Relaxed structures: Cmcm ZrSi(010) on P6/mmm LaGa2(10-12)

5 cells of ZrSi(010) on 2 of LaGa2(10-12), with [10-2] along [1-210]; the film is strained by +2.9% and +2.1% in the plane and −0.8% along its normal. The learned potential PET-MAD placed the film on the substrate, for up to three pairs of terminations. DFT then relaxed up to 6 Å on each side of the interface, with the rest of the substrate held and the rest of the film rigid, and the same atoms of each slab alone.

The interface (28 Ga, 14 La, 30 Si and 30 Zr atoms), relaxed in r2SCAN+rVV10:
102
Lattice="8.5663 0 0 0 8.6544 0 0 0 40.32" pbc="T T F"
Ga 2.138 8.523 6.814
Ga 6.421 8.523 6.814
Ga 4.279 1.042 7.36
Ga 8.562 1.042 7.36
La 4.281 6.599 7.529
La 8.564 6.599 7.529
Ga 4.28 3.385 8.363
Ga 8.563 3.385 8.363
Ga 2.138 4.506 8.957
Ga 6.421 4.506 8.957
La 2.144 1.42 9.563
La 6.427 1.42 9.563
Ga 2.139 6.849 9.848
Ga 6.422 6.849 9.848
Ga 4.28 7.809 10.711
Ga 8.563 7.809 10.711
La 0.004 4.635 11.404
La 4.287 4.635 11.404
Ga 0 1.323 11.984
Ga 4.283 1.323 11.984
Ga 2.142 2.383 12.621
Ga 6.425 2.383 12.621
La 2.142 7.77 13.257
La 6.425 7.77 13.257
Ga 2.127 4.466 13.979
Ga 6.436 4.48 13.975
Ga 4.279 5.502 14.549
Ga 0.005 5.539 14.597
La 4.287 2.326 15.239
La 8.544 2.336 15.267
Ga 4.278 7.618 15.682
Ga 0.018 7.639 15.812
Ga 6.465 0.138 16.287
Ga 2.136 0.168 16.268
La 2.18 5.459 17.318
La 6.351 5.502 17.252
Ga 2.103 2.325 17.655
Ga 6.475 2.158 17.868
Ga 4.297 3.191 18.444
Ga 8.548 3.579 18.516
La 4.345 8.572 18.492
La 0.122 8.647 18.775
Si 4.747 4.425 20.466
Si 1.341 6.083 20.458
Si 6.39 7.752 20.594
Si 8.111 2.464 20.669
Si 2.867 0.802 20.763
Zr 2.132 3.398 20.979
Zr 5.523 1.725 21.137
Zr 7.365 5.163 21.08
Zr 3.815 6.904 21.277
Zr 0.371 8.58 21.44
Zr 8.106 2.562 23.339
Zr 4.689 4.305 23.26
Zr 1.269 6.038 23.279
Zr 6.404 7.752 23.336
Zr 2.966 0.832 23.388
Si 5.54 1.702 23.9
Si 2.12 3.444 23.854
Si 7.26 5.165 23.876
Si 3.832 6.893 23.963
Si 0.394 8.613 24.043
Si 7.255 0.833 25.488
Si 3.829 2.564 25.488
Si 0.402 4.295 25.488
Si 5.542 6.026 25.488
Si 2.116 7.757 25.488
Zr 1.259 1.699 26.132
Zr 6.399 3.43 26.132
Zr 2.973 5.161 26.132
Zr 8.112 6.892 26.132
Zr 4.686 8.623 26.132
Zr 7.255 0.832 28.224
Zr 3.828 2.563 28.224
Zr 0.402 4.294 28.224
Zr 5.542 6.025 28.224
Zr 2.115 7.756 28.224
Si 1.259 1.697 28.871
Si 6.399 3.428 28.871
Si 2.972 5.159 28.871
Si 8.112 6.89 28.871
Si 4.685 8.621 28.871
Si 2.972 0.835 30.432
Si 8.112 2.566 30.432
Si 4.685 4.296 30.432
Si 1.259 6.027 30.432
Si 6.399 7.758 30.432
Zr 5.543 1.699 30.994
Zr 2.117 3.43 30.994
Zr 7.257 5.161 30.994
Zr 3.83 6.892 30.994
Zr 0.404 8.622 30.994
Zr 2.974 0.83 33.2
Zr 8.114 2.561 33.2
Zr 4.687 4.292 33.2
Zr 1.26 6.023 33.2
Zr 6.4 7.754 33.2
Si 5.543 1.696 33.673
Si 2.116 3.427 33.673
Si 7.256 5.158 33.673
Si 3.83 6.889 33.673
Si 0.403 8.62 33.673

The strained slab of Cmcm ZrSi(010) alone (30 Si and 30 Zr atoms), relaxed in r2SCAN+rVV10:
60
Lattice="8.5663 0 0 0 8.6544 0 0 0 26.88" pbc="T T F"
Si 2.976 0.791 6.909
Si 8.115 2.521 6.909
Si 4.689 4.252 6.909
Si 1.262 5.983 6.909
Si 6.402 7.714 6.909
Zr 5.546 1.656 7.391
Zr 2.119 3.387 7.391
Zr 7.259 5.118 7.391
Zr 3.832 6.849 7.391
Zr 0.406 8.579 7.391
Zr 2.975 0.791 9.607
Zr 8.115 2.522 9.607
Zr 4.688 4.253 9.607
Zr 1.262 5.984 9.607
Zr 6.402 7.715 9.607
Si 5.545 1.657 10.167
Si 2.119 3.388 10.167
Si 7.258 5.118 10.167
Si 3.832 6.849 10.167
Si 0.405 8.58 10.167
Si 7.258 0.791 11.749
Si 3.831 2.522 11.749
Si 0.405 4.253 11.749
Si 5.545 5.984 11.749
Si 2.118 7.715 11.749
Zr 1.262 1.657 12.393
Zr 6.402 3.388 12.393
Zr 2.975 5.119 12.393
Zr 8.115 6.85 12.393
Zr 4.688 8.581 12.393
Zr 7.257 0.79 14.486
Zr 3.831 2.521 14.486
Zr 0.404 4.252 14.486
Zr 5.544 5.983 14.486
Zr 2.118 7.714 14.486
Si 1.261 1.655 15.132
Si 6.401 3.386 15.132
Si 2.974 5.117 15.132
Si 8.114 6.848 15.132
Si 4.688 8.579 15.132
Si 2.975 0.792 16.693
Si 8.114 2.523 16.693
Si 4.688 4.254 16.693
Si 1.261 5.985 16.693
Si 6.401 7.716 16.693
Zr 5.546 1.657 17.256
Zr 2.119 3.388 17.256
Zr 7.259 5.119 17.256
Zr 3.833 6.849 17.256
Zr 0.406 8.58 17.256
Zr 2.976 0.788 19.461
Zr 8.116 2.519 19.461
Zr 4.689 4.25 19.461
Zr 1.263 5.981 19.461
Zr 6.403 7.712 19.461
Si 5.546 1.654 19.934
Si 2.119 3.385 19.934
Si 7.259 5.116 19.934
Si 3.832 6.847 19.934
Si 0.406 8.578 19.934

The interface (28 Ga, 14 La, 30 Si and 30 Zr atoms), relaxed in r2SCAN+rVV10:
102
Lattice="8.5663 0 0 0 8.6544 0 0 0 40.32" pbc="T T F"
La 2.128 3.409 6.855
La 6.411 3.409 6.855
Ga 2.134 0.075 7.462
Ga 6.417 0.075 7.462
Ga 4.274 1.379 7.656
Ga 8.558 1.379 7.656
La 4.277 6.799 8.443
La 8.56 6.799 8.443
Ga 4.275 3.543 9.045
Ga 8.558 3.543 9.045
Ga 2.134 4.65 9.684
Ga 6.417 4.65 9.684
La 2.143 1.39 10.438
La 6.426 1.39 10.438
Ga 2.133 6.812 10.912
Ga 6.417 6.812 10.912
Ga 4.275 7.837 11.601
Ga 8.559 7.837 11.601
La 0 4.59 12.226
La 4.283 4.59 12.226
Ga 0 1.323 12.863
Ga 4.283 1.323 12.863
Ga 2.142 2.383 13.5
Ga 6.425 2.383 13.5
La 6.41 7.734 14.168
La 2.128 7.76 14.198
Ga 2.142 4.506 14.77
Ga 6.417 4.459 14.806
Ga 4.28 5.54 15.447
Ga 8.563 5.598 15.351
La 0.05 2.247 16.033
La 4.237 2.267 16.045
Ga 4.248 7.724 16.592
Ga 8.554 7.786 16.653
Ga 6.37 0.101 17.331
Ga 2.158 8.643 17.706
La 6.6 5.492 17.876
La 1.918 5.574 17.922
Ga 2.293 2.337 18.522
Ga 6.081 2.231 18.576
Ga 4.306 4.028 18.826
Ga 8.441 3.012 18.955
Si 2.152 7.867 20.32
Si 7.314 1.027 20.49
Si 0.444 4.604 20.612
Si 5.627 6.159 20.625
Si 3.747 2.627 20.7
Zr 4.76 0.067 21.013
Zr 8.144 7.128 21.099
Zr 1.229 1.81 21.193
Zr 6.411 3.578 21.162
Zr 3.071 5.338 21.184
Zr 2.135 7.928 23.199
Zr 7.258 1.003 23.253
Zr 3.837 2.714 23.315
Zr 0.412 4.471 23.294
Zr 5.55 6.194 23.294
Si 4.697 0.121 23.825
Si 1.264 1.854 23.901
Si 6.411 3.596 23.888
Si 2.984 5.33 23.887
Si 8.134 7.073 23.86
Si 2.986 0.997 25.431
Si 8.126 2.728 25.431
Si 4.699 4.458 25.431
Si 1.272 6.189 25.431
Si 6.412 7.92 25.431
Zr 0.416 0.132 26.075
Zr 5.556 1.862 26.075
Zr 2.129 3.593 26.075
Zr 7.269 5.324 26.075
Zr 3.843 7.055 26.075
Zr 2.985 0.996 28.168
Zr 8.125 2.727 28.168
Zr 4.698 4.457 28.168
Zr 1.272 6.188 28.168
Zr 6.412 7.919 28.168
Si 0.416 0.13 28.814
Si 5.555 1.861 28.814
Si 2.129 3.592 28.814
Si 7.269 5.322 28.814
Si 3.842 7.053 28.814
Si 7.269 0.998 30.375
Si 3.842 2.729 30.375
Si 0.416 4.46 30.375
Si 5.556 6.191 30.375
Si 2.129 7.921 30.375
Zr 4.7 0.131 30.938
Zr 1.274 1.862 30.938
Zr 6.413 3.593 30.938
Zr 2.987 5.324 30.938
Zr 8.127 7.055 30.938
Zr 7.27 0.994 33.144
Zr 3.844 2.724 33.144
Zr 0.417 4.455 33.144
Zr 5.557 6.186 33.144
Zr 2.131 7.917 33.144
Si 4.7 0.129 33.616
Si 1.273 1.86 33.616
Si 6.413 3.591 33.616
Si 2.987 5.321 33.616
Si 8.126 7.052 33.616
